Relaxed structures: GaSb/In0.6875Al0.3125As0.9375Sb0.0625 on In0.875Al0.125As(001)

Each layer is strained to the substrate's lattice, and an alloy is one quasirandom cell.

A superlattice of the two layers (Al6As22Ga24In18Sb26), relaxed in r2SCAN:
96
Lattice="8.5334 0 0 0 8.5334 0 0 0 36.2954" pbc="T T T"
Ga 0.016 0.004 0.795
Ga 4.263 0.004 0.818
Ga 0.044 4.263 0.8
Ga 4.236 4.262 0.849
Sb 6.411 0.001 2.329
Sb 6.418 4.265 2.318
Sb 2.133 0.004 2.353
Sb 2.127 4.261 2.391
Ga 2.132 2.122 3.901
Ga 6.409 2.137 3.862
Ga 2.132 6.41 3.892
Ga 6.409 6.396 3.86
Sb 4.279 2.131 5.412
Sb 8.527 2.13 5.419
Sb 4.278 6.402 5.408
Sb 8.529 6.402 5.415
Ga 4.27 4.267 6.946
Ga 8.531 4.267 6.947
Ga 4.272 8.532 6.95
Ga 8.529 8.532 6.95
Sb 2.131 0 8.481
Sb 6.403 -0.001 8.485
Sb 2.132 4.267 8.478
Sb 6.402 4.267 8.483
Ga 2.127 2.135 10.018
Ga 6.403 2.132 10.015
Ga 2.127 6.398 10.018
Ga 6.403 6.401 10.015
Sb 4.269 2.129 11.54
Sb 4.269 6.404 11.538
Sb 8.527 2.137 11.561
Sb 8.527 6.396 11.56
Ga 4.28 4.267 13.059
Ga 8.515 4.267 13.108
Ga 4.263 8.532 13.078
Ga 8.531 8.532 13.093
Sb 2.155 4.269 14.582
Sb 6.37 4.268 14.648
Sb 2.138 8.53 14.617
Sb 6.388 8.531 14.622
Ga 2.158 2.155 16.123
Ga 2.157 6.378 16.135
Ga 6.364 2.119 16.177
Ga 6.364 6.413 16.183
Sb 0.018 2.165 17.614
Sb 0.015 6.368 17.628
Sb 4.232 2.086 17.727
Sb 4.235 6.446 17.74
In 0.11 0.006 19.311
Al 4.131 0.005 19.34
In 8.532 4.259 19.426
In 4.259 4.26 19.473
Sb 6.314 0.018 20.804
As 2.213 0.005 20.869
As 6.422 4.247 20.976
As 2.104 4.261 20.987
In 2.12 2.101 22.484
In 2.119 6.431 22.467
In 6.421 6.368 22.488
In 6.418 2.161 22.552
As 4.252 2.143 24.014
As 4.274 6.392 23.959
As 8.527 6.504 24.042
As 0.017 2.033 24.092
In 4.281 4.29 25.502
In 8.517 4.289 25.502
In 4.291 8.511 25.487
Al 8.514 8.513 25.484
As 2.033 8.429 26.864
As 2.141 4.372 26.98
As 6.502 8.532 26.957
As 6.388 4.267 27.076
In 2.128 2.109 28.306
Al 6.402 2.098 28.331
Al 2.124 6.426 28.305
Al 6.404 6.436 28.325
As 0.009 6.39 29.602
As 4.252 6.503 29.634
As 4.354 2.037 29.728
As 8.439 2.147 29.698
In 4.287 4.294 31.149
In 0.068 8.51 31.146
Al 4.196 8.514 31.091
In 8.515 4.296 31.199
As 2.251 8.532 32.599
As 2.149 4.27 32.675
As 6.388 4.289 32.729
Sb 6.297 8.507 32.667
In 2.169 2.119 34.182
In 2.17 6.416 34.188
In 6.39 2.201 34.294
In 6.389 6.329 34.345
As 0.041 2.135 35.757
As 4.246 2.149 35.809
As 0.052 6.397 35.776
As 4.235 6.384 35.829
